Relaxed structures: R-3m PtCoO2(0001) on Pm-3n Nb3Au(110)

11 cells of PtCoO2(0001) on 2 of Nb3Au(110), with [41-50] along [1-10]; the film is strained by +4.0% and −2.5% in the plane and +0.0% along its normal. The learned potential PET-MAD placed the film on the substrate, for up to three pairs of terminations. DFT then relaxed up to 6 Å on each side of the interface, with the rest of the substrate held and the rest of the film rigid, and the same atoms of each slab alone.

The interface (16 Au, 22 Co, 48 Nb, 44 O and 22 Pt atoms), relaxed in r2SCAN+rVV10:
152
Lattice="0 7.3587 0 -10.4067 0 0 0 0 38.4" pbc="T T F"
Nb -7.797 1.033 6.679
Nb -2.594 1.033 6.679
Nb -10.396 2.635 6.679
Nb -5.193 2.635 6.679
Au -7.8 3.74 7.343
Au -2.597 3.74 7.343
Au -10.402 7.292 7.345
Au -5.199 7.292 7.345
Nb -10.403 4.543 8.255
Nb -5.199 4.543 8.255
Nb -7.803 6.494 8.252
Nb -2.599 6.494 8.252
Nb -9.101 1.84 9.195
Nb -6.498 1.84 9.193
Nb -3.898 1.84 9.195
Nb -1.295 1.84 9.193
Nb -7.8 4.645 10.043
Nb -2.597 4.645 10.043
Nb -5.202 6.391 10.048
Nb 0.001 6.391 10.048
Au -7.804 0 11.005
Au -2.601 0 11.005
Au -10.403 3.677 11.007
Au -5.2 3.677 11.007
Nb -5.203 0.92 11.915
Nb 0 0.92 11.915
Nb -7.805 2.76 11.915
Nb -2.602 2.76 11.915
Nb -9.106 5.519 12.834
Nb -6.504 5.519 12.834
Nb -3.902 5.519 12.834
Nb -1.301 5.519 12.834
Nb -7.805 0.92 13.754
Nb -2.602 0.92 13.754
Nb -5.203 2.76 13.754
Nb 0 2.76 13.754
Au -5.203 0 14.674
Au 0 0 14.674
Au -7.805 3.679 14.674
Au -2.602 3.679 14.674
Nb -5.212 4.61 15.595
Nb 0.001 4.602 15.591
Nb -7.81 6.411 15.588
Nb -2.602 6.426 15.58
Nb -9.087 1.811 16.537
Nb -6.51 1.819 16.528
Nb -1.296 1.843 16.521
Nb -3.914 1.852 16.514
Nb -0.019 6.505 17.445
Nb -7.776 4.459 17.457
Nb -2.599 4.485 17.468
Nb -5.22 6.555 17.46
Au -7.805 0.043 18.327
Au -2.631 0.074 18.3
Au -10.389 3.586 18.309
Au -5.19 3.592 18.322
Nb -0.034 0.925 19.565
Nb -5.222 1.061 19.556
Nb -7.862 2.617 19.552
Nb -2.466 2.605 19.552
Nb -9.081 5.462 19.837
Nb -3.976 5.555 19.84
Nb -1.317 5.514 19.871
Nb -6.54 5.462 19.961
Pt -0.917 3.33 21.649
Pt -1.723 0.682 21.657
Pt -3.78 2.433 21.73
Pt -9.221 1.504 21.752
Pt -6.481 1.948 21.756
Pt -4.695 7.217 21.847
Pt -8.24 4.042 21.863
Pt -7.536 6.719 21.922
Pt -5.386 4.551 21.993
Pt -2.68 5.339 22.026
Pt -10.278 6.132 21.966
O -1.767 0.615 23.991
O -9.323 1.297 24.005
O -6.496 1.957 24.018
O -3.663 2.628 24.009
O -0.809 3.298 23.988
O -8.373 3.97 24.025
O -4.604 7.296 24.029
O -5.541 4.618 24.093
O -2.708 5.293 24.103
O -10.273 5.97 24.064
O -7.436 6.652 24.06
Co -2.069 2.204 24.944
Co -0.182 0.21 24.973
Co -7.75 0.878 24.983
Co -4.909 1.533 24.973
Co -9.641 2.872 24.959
Co -6.802 3.533 24.996
Co -3.957 4.195 25.014
Co -1.115 4.867 24.998
Co -8.687 5.552 25
Co -5.851 6.22 25.005
Co -3.011 6.897 24.991
O -6.162 0.454 25.947
O -3.318 1.128 25.937
O -0.488 1.794 25.929
O -8.063 2.457 25.946
O -2.364 3.773 25.948
O -9.938 4.452 25.946
O -1.425 6.473 25.95
O -9.006 7.146 25.948
O -5.217 3.106 25.953
O -7.109 5.128 25.955
O -4.267 5.801 25.961
Pt -6.163 0.441 27.944
Pt -3.325 1.11 27.944
Pt -0.487 1.779 27.944
Pt -8.055 2.448 27.944
Pt -5.217 3.117 27.944
Pt -2.379 3.786 27.944
Pt -9.947 4.455 27.944
Pt -7.109 5.123 27.944
Pt -4.271 5.793 27.944
Pt -1.433 6.462 27.944
Pt -9.001 7.13 27.944
O -6.167 0.437 29.916
O -3.328 1.106 29.916
O -0.49 1.775 29.916
O -8.059 2.444 29.916
O -5.22 3.113 29.916
O -2.382 3.782 29.916
O -9.951 4.45 29.916
O -7.113 5.12 29.916
O -4.274 5.788 29.916
O -1.436 6.457 29.916
O -9.005 7.126 29.916
Co -4.579 0.023 30.907
Co -1.741 0.692 30.907
Co -9.309 1.361 30.907
Co -6.471 2.029 30.907
Co -3.633 2.698 30.907
Co -0.795 3.367 30.907
Co -8.363 4.036 30.907
Co -5.525 4.705 30.907
Co -2.687 5.374 30.907
Co -10.256 6.043 30.907
Co -7.417 6.712 30.907
O -0.16 0.264 31.772
O -7.729 0.933 31.772
O -4.891 1.602 31.772
O -2.053 2.271 31.772
O -9.621 2.94 31.772
O -6.783 3.609 31.772
O -3.945 4.278 31.772
O -1.107 4.947 31.772
O -8.675 5.616 31.772
O -5.837 6.285 31.772
O -2.999 6.954 31.772

The strained slab of R-3m PtCoO2(0001) alone (22 Co, 44 O and 22 Pt atoms), relaxed in r2SCAN+rVV10:
88
Lattice="0 7.3587 0 -10.4067 0 0 0 0 23.04" pbc="T T F"
Pt -1.754 0.603 6.661
Pt -9.322 1.272 6.661
Pt -6.484 1.941 6.661
Pt -3.646 2.61 6.661
Pt -0.808 3.279 6.661
Pt -8.376 3.948 6.661
Pt -5.538 4.617 6.661
Pt -2.7 5.286 6.661
Pt -10.268 5.955 6.661
Pt -7.43 6.624 6.661
Pt -4.592 7.293 6.661
O -1.768 0.574 8.675
O -9.337 1.243 8.675
O -6.499 1.912 8.675
O -3.661 2.581 8.675
O -0.823 3.25 8.675
O -8.391 3.919 8.675
O -5.553 4.588 8.675
O -2.715 5.257 8.675
O -10.283 5.926 8.675
O -7.445 6.595 8.675
O -4.607 7.264 8.675
Co -0.184 0.155 9.634
Co -7.752 0.824 9.634
Co -4.914 1.493 9.634
Co -2.076 2.162 9.634
Co -9.645 2.831 9.634
Co -6.806 3.5 9.634
Co -3.968 4.169 9.634
Co -1.13 4.838 9.634
Co -8.698 5.507 9.634
Co -5.86 6.176 9.634
Co -3.022 6.845 9.634
O -6.168 0.404 10.598
O -3.33 1.073 10.598
O -0.492 1.742 10.598
O -8.06 2.411 10.598
O -5.222 3.08 10.598
O -2.384 3.749 10.598
O -9.953 4.418 10.598
O -7.114 5.087 10.598
O -4.276 5.756 10.598
O -1.438 6.425 10.598
O -9.007 7.094 10.598
Pt -6.171 0.4 12.598
Pt -3.333 1.069 12.598
Pt -0.494 1.738 12.598
Pt -8.063 2.407 12.598
Pt -5.225 3.076 12.598
Pt -2.386 3.745 12.598
Pt -9.955 4.413 12.598
Pt -7.117 5.082 12.598
Pt -4.279 5.752 12.598
Pt -1.44 6.42 12.598
Pt -9.009 7.089 12.598
O -6.174 0.396 14.57
O -3.336 1.065 14.57
O -0.498 1.734 14.57
O -8.066 2.403 14.57
O -5.228 3.072 14.57
O -2.39 3.741 14.57
O -9.958 4.41 14.57
O -7.12 5.079 14.57
O -4.282 5.747 14.57
O -1.444 6.416 14.57
O -9.012 7.085 14.57
Co -1.748 0.65 15.562
Co -9.317 1.319 15.562
Co -6.479 1.988 15.562
Co -3.641 2.657 15.562
Co -0.802 3.326 15.562
Co -8.371 3.995 15.562
Co -5.533 4.664 15.562
Co -2.695 5.333 15.562
Co -10.263 6.002 15.562
Co -7.425 6.671 15.562
Co -4.587 7.34 15.562
O -0.168 0.223 16.426
O -7.736 0.892 16.426
O -4.898 1.561 16.426
O -2.06 2.23 16.426
O -9.629 2.899 16.426
O -6.79 3.568 16.426
O -3.952 4.237 16.426
O -1.114 4.906 16.426
O -8.682 5.575 16.426
O -5.844 6.244 16.426
O -3.006 6.913 16.426

The interface (16 Au, 22 Co, 48 Nb, 44 O and 22 Pt atoms), relaxed in r2SCAN+rVV10:
152
Lattice="0 7.3587 0 -10.4067 0 0 0 0 40.32" pbc="T T F"
Au -5.206 7.283 7.376
Au -0.003 7.283 7.376
Nb -10.399 4.441 8.217
Nb -5.196 4.441 8.217
Nb -7.805 6.588 8.176
Nb -2.602 6.588 8.176
Nb -9.109 1.841 9.145
Nb -6.503 1.847 9.143
Nb -3.906 1.841 9.145
Nb -1.3 1.847 9.143
Nb -7.804 4.619 9.76
Nb -2.601 4.619 9.76
Nb -5.205 6.332 9.938
Nb -0.002 6.332 9.938
Au -5.203 3.682 10.935
Au 0 3.682 10.935
Au -7.806 7.32 10.924
Au -2.603 7.32 10.924
Nb -7.807 2.794 11.743
Nb -2.604 2.794 11.743
Nb -5.205 0.894 11.775
Nb -0.002 0.894 11.775
Nb -9.106 5.519 12.719
Nb -6.504 5.519 12.719
Nb -3.902 5.519 12.719
Nb -1.301 5.519 12.719
Nb -7.805 0.92 13.639
Nb -2.602 0.92 13.639
Nb -5.203 2.76 13.639
Nb 0 2.76 13.639
Au -5.203 0 14.559
Au 0 0 14.559
Au -7.805 3.679 14.559
Au -2.602 3.679 14.559
Nb -5.203 4.599 15.479
Nb 0 4.599 15.479
Nb -7.805 6.439 15.479
Nb -2.602 6.439 15.479
Nb -9.118 1.821 16.405
Nb -6.51 1.831 16.365
Nb -3.893 1.868 16.394
Nb -1.31 1.851 16.394
Nb -7.831 4.573 17.328
Nb -5.192 6.447 17.304
Nb -2.615 4.595 17.352
Nb -0.021 6.436 17.352
Au -0.034 3.722 18.287
Au -5.239 3.798 18.262
Au -7.802 7.233 18.26
Au -2.593 7.333 18.272
Nb -5.223 1.078 18.963
Nb -7.835 2.62 19.009
Nb -10.389 0.967 19.087
Nb -2.628 2.765 19.136
Nb -9.137 5.466 20.183
Nb -3.906 5.534 20.171
Nb -1.31 5.504 20.248
Nb -6.528 5.482 20.258
Nb -2.54 0.899 21.042
Nb -7.852 0.703 21.085
Nb -0.104 2.74 21.117
Nb -5.108 2.912 21.103
Pt -5.179 0.223 21.309
Au -7.915 3.442 21.536
Pt -10.354 0.036 21.629
Au -2.654 3.765 21.949
Pt -0.102 4.771 22.762
Pt -4.956 5.41 22.792
Pt -7.953 5.8 22.79
Pt -2.377 6.419 22.871
Pt -3.957 1.518 23.212
Pt -1.288 1.739 23.238
Pt -9.051 1.719 23.29
Pt -6.554 0.597 23.365
Pt -6.221 3.214 23.382
O -0.241 4.607 25.127
O -8.764 2.555 25.247
O -3.097 3.908 25.24
O -7.834 5.29 25.167
O -4.984 5.911 25.181
O -2.164 6.584 25.162
O -9.695 7.298 25.231
O -6.892 0.585 25.339
O -4.011 1.272 25.281
O -1.207 1.905 25.282
O -5.906 3.25 25.352
Co -9.087 4.186 26.136
Co -3.4 5.494 26.147
Co -0.558 6.18 26.122
Co -5.278 0.141 26.208
Co -2.444 0.806 26.2
Co -10.022 1.487 26.221
Co -4.305 2.85 26.236
Co -1.509 3.523 26.163
Co -6.238 4.867 26.182
Co -8.157 6.836 26.194
Co -7.192 2.17 26.257
O -0.868 0.382 27.148
O -10.326 3.107 27.14
O -7.51 3.784 27.15
O -1.811 5.101 27.123
O -9.403 5.751 27.125
O -3.697 7.081 27.143
O -8.447 1.068 27.172
O -5.589 1.732 27.178
O -2.728 2.412 27.161
O -4.65 4.441 27.157
O -6.543 6.428 27.153
Pt -0.871 0.402 29.147
Pt -8.44 1.071 29.147
Pt -5.601 1.74 29.147
Pt -2.763 2.409 29.147
Pt -10.332 3.078 29.147
Pt -7.494 3.747 29.147
Pt -4.655 4.416 29.147
Pt -1.817 5.085 29.147
Pt -9.386 5.754 29.147
Pt -6.548 6.423 29.147
Pt -3.709 7.092 29.147
O -0.874 0.398 31.119
O -8.443 1.067 31.119
O -5.605 1.736 31.119
O -2.767 2.405 31.119
O -10.335 3.074 31.119
O -7.497 3.743 31.119
O -4.659 4.412 31.119
O -1.821 5.081 31.119
O -9.389 5.75 31.119
O -6.551 6.419 31.119
O -3.713 7.088 31.119
Co -6.856 0.653 32.111
Co -4.017 1.322 32.111
Co -1.179 1.991 32.111
Co -8.748 2.66 32.111
Co -5.91 3.329 32.111
Co -3.071 3.998 32.111
Co -0.233 4.667 32.111
Co -7.802 5.336 32.111
Co -4.963 6.005 32.111
Co -2.125 6.674 32.111
Co -9.694 7.343 32.111
O -5.275 0.226 32.975
O -2.437 0.895 32.975
O -10.005 1.564 32.975
O -7.167 2.233 32.975
O -4.329 2.902 32.975
O -1.491 3.571 32.975
O -9.059 4.24 32.975
O -6.221 4.909 32.975
O -3.383 5.578 32.975
O -0.545 6.247 32.975
O -8.113 6.916 32.975

The interface (16 Au, 22 Co, 48 Nb, 44 O and 22 Pt atoms), relaxed in r2SCAN+rVV10:
152
Lattice="0 7.3587 0 -10.4067 0 0 0 0 38.4" pbc="T T F"
Nb -9.095 1.837 6.711
Nb -6.501 1.834 6.712
Nb -3.892 1.837 6.711
Nb -1.297 1.834 6.712
Nb -7.793 4.609 7.47
Nb -2.59 4.609 7.47
Nb -10.401 6.423 7.467
Nb -5.198 6.423 7.467
Au -10.396 3.734 8.206
Au -5.193 3.734 8.206
Au -7.801 7.295 8.21
Au -2.598 7.295 8.21
Nb -10.402 0.901 9.172
Nb -5.198 0.901 9.172
Nb -7.796 2.776 9.172
Nb -2.593 2.776 9.172
Nb -9.101 5.517 10.11
Nb -6.498 5.516 10.106
Nb -3.898 5.517 10.11
Nb -1.294 5.516 10.106
Nb -7.805 0.906 10.977
Nb -2.602 0.906 10.977
Nb -5.203 2.775 10.978
Nb 0.001 2.775 10.978
Au -5.203 0 11.932
Au 0 0 11.932
Au -7.805 3.679 11.932
Au -2.602 3.679 11.932
Nb -5.203 4.599 12.852
Nb 0 4.599 12.852
Nb -7.805 6.439 12.852
Nb -2.602 6.439 12.852
Nb -9.106 1.84 13.772
Nb -6.504 1.84 13.772
Nb -3.902 1.84 13.772
Nb -1.301 1.84 13.772
Nb -7.805 4.599 14.692
Nb -2.602 4.599 14.692
Nb -5.203 6.439 14.692
Nb 0 6.439 14.692
Au -2.587 0.002 15.572
Au -10.395 3.673 15.616
Au -5.22 3.67 15.636
Au -7.802 7.347 15.663
Nb -2.607 2.716 16.471
Nb -5.19 0.957 16.576
Nb -0.012 0.958 16.561
Nb -7.81 2.708 16.56
Nb -1.296 5.52 17.421
Nb -3.936 5.552 17.375
Nb -9.097 5.507 17.511
Nb -6.545 5.487 17.498
Nb -2.643 0.931 18.282
Nb -7.821 0.945 18.432
Nb -10.394 2.732 18.372
Nb -5.283 2.72 18.409
Au -2.667 3.557 19.117
Au -5.242 0.054 19.304
Au -0.03 0.056 19.303
Au -7.829 3.619 19.271
Nb -2.632 6.239 19.927
Nb -5.156 4.682 20.145
Nb -0.169 4.656 20.176
Nb -7.866 6.315 20.202
Pt -2.971 1.374 20.947
Pt -0.461 2.277 21.091
Pt -6.289 0.633 21.775
Pt -7.912 2.917 21.822
Pt -4.953 2.924 21.819
Pt -2.401 4.24 21.802
Pt -9.064 0.511 21.859
Pt -1.126 6.747 21.915
Pt -4.122 6.37 21.976
Pt -9.319 5.19 22.134
Pt -6.608 5.311 22.102
O -8.862 0.155 24.011
O -6.053 0.794 23.982
O -3.195 1.462 23.999
O -0.362 2.14 23.994
O -7.928 2.81 24.003
O -5.08 3.44 23.998
O -2.253 4.139 23.959
O -4.128 6.165 24.05
O -1.285 6.829 24.016
O -9.789 4.816 24.097
O -6.969 5.468 24.123
Co -1.613 1.064 24.946
Co -3.497 3.035 24.946
Co -4.431 0.395 24.966
Co -9.197 1.727 24.959
Co -6.341 2.375 24.955
Co -0.671 3.703 24.955
Co -8.225 4.376 25.027
Co -5.376 5.047 25.005
Co -2.545 5.726 24.967
Co -10.121 6.409 25.001
Co -7.279 7.085 24.99
O -0.027 0.643 25.933
O -7.596 1.311 25.932
O -4.752 1.969 25.929
O -1.919 2.636 25.922
O -9.502 3.292 25.943
O -6.624 3.949 25.949
O -3.785 4.633 25.93
O -0.972 5.308 25.935
O -5.694 6.65 25.945
O -2.858 7.315 25.933
O -8.535 5.989 25.955
Pt -0.026 0.62 27.933
Pt -7.595 1.288 27.933
Pt -4.756 1.958 27.933
Pt -1.918 2.627 27.933
Pt -9.487 3.295 27.933
Pt -6.649 3.964 27.933
Pt -3.81 4.633 27.933
Pt -0.972 5.302 27.933
Pt -8.541 5.971 27.933
Pt -5.702 6.64 27.933
Pt -2.864 7.309 27.933
O -0.029 0.616 29.905
O -7.598 1.284 29.905
O -4.76 1.954 29.905
O -1.921 2.623 29.905
O -9.49 3.291 29.905
O -6.652 3.96 29.905
O -3.814 4.629 29.905
O -0.975 5.298 29.905
O -8.544 5.967 29.905
O -5.706 6.636 29.905
O -2.868 7.305 29.905
Co -8.849 0.201 30.897
Co -6.011 0.87 30.897
Co -3.172 1.539 30.897
Co -0.334 2.208 30.897
Co -7.903 2.877 30.897
Co -5.064 3.546 30.897
Co -2.226 4.215 30.897
Co -9.795 4.884 30.897
Co -6.957 5.553 30.897
Co -4.118 6.222 30.897
Co -1.28 6.891 30.897
O -4.43 0.443 31.761
O -1.592 1.112 31.761
O -9.16 1.781 31.761
O -6.322 2.45 31.761
O -3.484 3.119 31.761
O -0.646 3.788 31.761
O -8.214 4.457 31.761
O -5.376 5.126 31.761
O -2.538 5.795 31.761
O -10.106 6.464 31.761
O -7.268 7.133 31.761
